Relaxed crystal structures

Ra2PdH4 (P-3m1), relaxed in r2SCAN:
{"group": "P-3m1", "cell": {"a": 5.888, "c": 9.22}, "sites": [["Ra", "1a", 0, 0, 0], ["Ra", "1b", 0, 0, 0.5], ["Ra", "2d", "1/3", "2/3", 0.7483], ["Pd", "2d", "1/3", "2/3", 0.2738], ["H", "2d", "1/3", "2/3", 0.4585], ["H", "6i", 0.1645, 0.8355, 0.2359]]}

RaPdH2 (P4/mbm), relaxed in r2SCAN:
{"group": "P4/mbm", "cell": {"a": 6.002, "c": 3.934}, "sites": [["Ra", "2a", 0, 0, 0], ["Pd", "2c", 0, 0.5, 0.5], ["H", "4h", 0.1993, 0.6993, 0.5]]}

Ra2MgPdH6 (Fm-3m), relaxed in r2SCAN:
{"group": "Fm-3m", "cell": {"a": 8.321}, "sites": [["Ra", "8c", 0.25, 0.25, 0.25], ["Mg", "4b", 0.5, 0.5, 0.5], ["Pd", "4a", 0, 0, 0], ["H", "24e", 0.2506, 0, 0]]}

RaPdN2 (P2/m), relaxed in r2SCAN:
{"group": "P2/m", "cell": {"a": 4.473, "b": 4.05, "c": 4.863, "beta": 104.34}, "sites": [["Ra", "1h", 0.5, 0.5, 0.5], ["Pd", "1a", 0, 0, 0], ["N", "2m", -0.094, 0, 0.3808]]}

RaPd(CN2)2 (P4/m), relaxed in r2SCAN:
{"group": "P4/m", "cell": {"a": 5.684, "c": 4.057}, "sites": [["Ra", "1d", 0.5, 0.5, 0.5], ["Pd", "1a", 0, 0, 0], ["C", "2e", 0.5, 0, 0], ["N", "4j", 0.3355, 0.1398, 0]]}

Ra2PdH4 (Cmc21), relaxed in r2SCAN:
{"group": "Cmc2_1", "cell": {"a": 5.795, "b": 10.163, "c": 9.447}, "sites": [["Ra", "4a", 0, 0.0036, 0.445], ["Ra", "4a", 0, 0.3309, 0.7052], ["Pd", "4a", 0, 0.3358, 0.2668], ["H", "4a", 0, 0.2854, 0.4338], ["H", "4a", 0, 0.1735, 0.1827], ["H", "8b", 0.2464, 0.4204, 0.199]]}

RaPdH3 (I4/mmm), relaxed in r2SCAN:
{"group": "I4/mmm", "cell": {"a": 5.831, "c": 8.585}, "sites": [["Ra", "4d", 0, 0.5, 0.25], ["Pd", "2a", 0, 0, 0], ["Pd", "2b", 0, 0, 0.5], ["H", "8h", 0.2065, 0.2065, 0], ["H", "4e", 0, 0, 0.3021]]}

RaPdH3 (I4/mmm), relaxed in HSE06:
{"group": "I4/mmm", "cell": {"a": 5.866, "c": 8.541}, "sites": [["Ra", "4d", 0, 0.5, 0.25], ["Pd", "2a", 0, 0, 0], ["Pd", "2b", 0, 0, 0.5], ["H", "8h", 0.203, 0.203, 0], ["H", "4e", 0, 0, 0.3013]]}

Ra3PdNH3 (P63/m), relaxed in r2SCAN:
{"group": "P6_3/m", "cell": {"a": 8.03, "c": 6.607}, "sites": [["Ra", "6h", 0.3107, 0.0913, 0.25], ["Pd", "2c", "1/3", "2/3", 0.25], ["H", "6h", 0.5477, 0.8838, 0.25], ["N", "2b", 0, 0, 0]]}

Ra2NiPdH6 (I4/mmm), relaxed in r2SCAN:
{"group": "I4/mmm", "cell": {"a": 5.864, "c": 8.131}, "sites": [["Ra", "4d", 0, 0.5, 0.25], ["Ni", "2a", 0, 0, 0], ["Pd", "2b", 0, 0, 0.5], ["H", "8h", 0.1871, 0.1871, 0], ["H", "4e", 0, 0, 0.2898]]}

Ra2NiPdH6 (I4mm), relaxed in r2SCAN:
{"group": "I4mm", "cell": {"a": 5.889, "c": 8.108}, "sites": [["Ra", "4b", 0, 0.5, 0.25], ["Ni", "2a", 0, 0, 0.0204], ["Pd", "2a", 0, 0, 0.4674], ["H", "8c", 0.1852, 0.1852, 0.0034], ["H", "2a", 0, 0, 0.2522], ["H", "2a", 0, 0, 0.6752]]}

RaPdH2 (P3121), relaxed in r2SCAN:
{"group": "P3_121", "cell": {"a": 5.849, "c": 7.132}, "sites": [["Ra", "3b", 0.3345, 0, "5/6"], ["Pd", "3a", 0.3357, 0, "1/3"], ["H", "6c", 0.4632, 0.275, 0.1956]]}
